Relaxed surfaces of La4ThN4 (R-3m)

Miller indices refer to the conventional cell with roughly a = 3.7 Å, c = 47.4 Å. A slab's termination, or an adsorbate's site, needn't be the most stable one. Unless it was free, the lattice is the bulk crystal's, which may come from another functional.

A (10-14) slab (24 La, 24 N and 6 Th atoms, net moment 4.2 μB), relaxed in r2SCAN:
54
Lattice="3.712 0 0 0 16.3098 0 0 0 36.2971" pbc="T T F"
La 0 9.204 8.402
N 1.856 10.51 8.975
La 0 12.413 9.628
N 1.856 14.283 10.212
Th 0 15.837 10.615
N 1.856 1.098 11.265
La 1.856 9.949 11.502
La 0 3.018 11.641
N 0 11.617 11.929
N 1.856 4.708 12.236
La 0 6.347 12.45
La 1.856 13.329 12.594
N 0 15.31 12.873
Th 1.856 0.551 13.613
N 0 2.197 14.005
La 0 10.968 14.504
La 1.856 4.114 14.66
N 0 5.975 15.009
N 1.856 12.576 15.144
La 1.856 7.501 15.61
La 0 14.352 15.645
N 1.856 0.009 16.065
Th 0 1.592 16.656
N 1.856 3.18 17.233
La 1.856 11.983 17.579
La 0 5.138 17.655
N 1.856 6.988 18.14
N 0 13.546 18.157
La 1.856 15.396 18.642
La 0 8.55 18.718
N 0 1.044 19.064
Th 1.856 2.632 19.641
N 0 4.215 20.232
La 1.856 6.182 20.652
La 0 13.033 20.687
N 0 7.958 21.153
N 1.856 14.559 21.288
La 0 0.11 21.637
La 1.856 9.566 21.793
N 1.856 2.027 22.292
Th 0 3.673 22.684
N 1.856 5.224 23.425
La 0 7.205 23.703
La 1.856 14.187 23.847
N 0 15.825 24.061
N 1.856 8.917 24.368
La 1.856 1.206 24.656
La 0 10.585 24.795
N 0 3.126 25.033
Th 1.856 4.696 25.682
N 0 6.251 26.085
La 1.856 8.121 26.669
N 0 10.024 27.323
La 1.856 11.33 27.895

A (1 0 -1 31) slab (32 La, 32 N and 8 Th atoms, net moment 4.6 μB), relaxed in r2SCAN:
72
Lattice="3.712 0 0 -1.856 36.7571 0 0 0 29.5883" pbc="T T F"
La 0 15.696 7.91
N 1.856 14.395 8.83
La 1.856 18.724 9.109
N 0 7.9 9.846
La 0 12.744 9.773
N 0 17.242 9.835
Th 1.856 6.65 10.248
La 0 21.7 10.437
La 0 0.522 10.835
N 1.856 11.254 10.867
La 1.856 15.691 10.99
N 1.856 20.233 11.127
N 0 5.184 11.315
Th 0 9.535 11.421
N 0 35.581 11.589
La 1.856 24.69 11.737
La 1.856 34.102 11.946
La 1.856 3.507 12.018
N 0 13.909 11.975
La 0 18.602 12.201
N 1.856 8.018 12.268
N 0 23.209 12.46
N 0 1.773 12.896
Th 1.856 12.416 12.929
La 0 27.667 13.115
N 1.856 16.912 13.396
La 0 6.353 13.451
La 1.856 21.549 13.467
N 0 10.879 13.662
N 1.856 26.126 13.743
La 1.856 0.18 13.785
Th 0 15.393 14.189
N 1.856 4.601 14.368
La 1.856 30.65 14.505
N 0 19.827 14.613
La 1.856 9.247 14.763
La 0 24.48 14.825
N 1.856 13.9 14.975
La 0 3.078 15.084
N 0 29.126 15.22
Th 1.856 18.334 15.4
N 0 7.601 15.845
La 0 33.547 15.803
N 1.856 22.848 15.926
La 0 12.179 16.121
La 1.856 27.374 16.137
N 0 16.815 16.192
La 1.856 6.06 16.473
Th 0 21.311 16.659
N 1.856 31.955 16.692
N 1.856 10.518 17.129
N 0 25.709 17.321
La 1.856 15.125 17.388
N 1.856 19.818 17.613
La 0 30.22 17.571
La 1.856 36.383 17.642
La 0 9.038 17.851
N 0 34.903 17.999
Th 1.856 24.193 18.167
N 1.856 28.543 18.273
N 0 13.495 18.461
La 0 18.036 18.598
N 0 22.473 18.721
La 1.856 33.205 18.753
La 1.856 12.028 19.151
Th 0 27.077 19.34
N 1.856 25.828 19.742
N 1.856 16.485 19.753
La 1.856 20.984 19.816
La 0 15.003 20.479
N 0 19.332 20.758
La 1.856 18.032 21.678
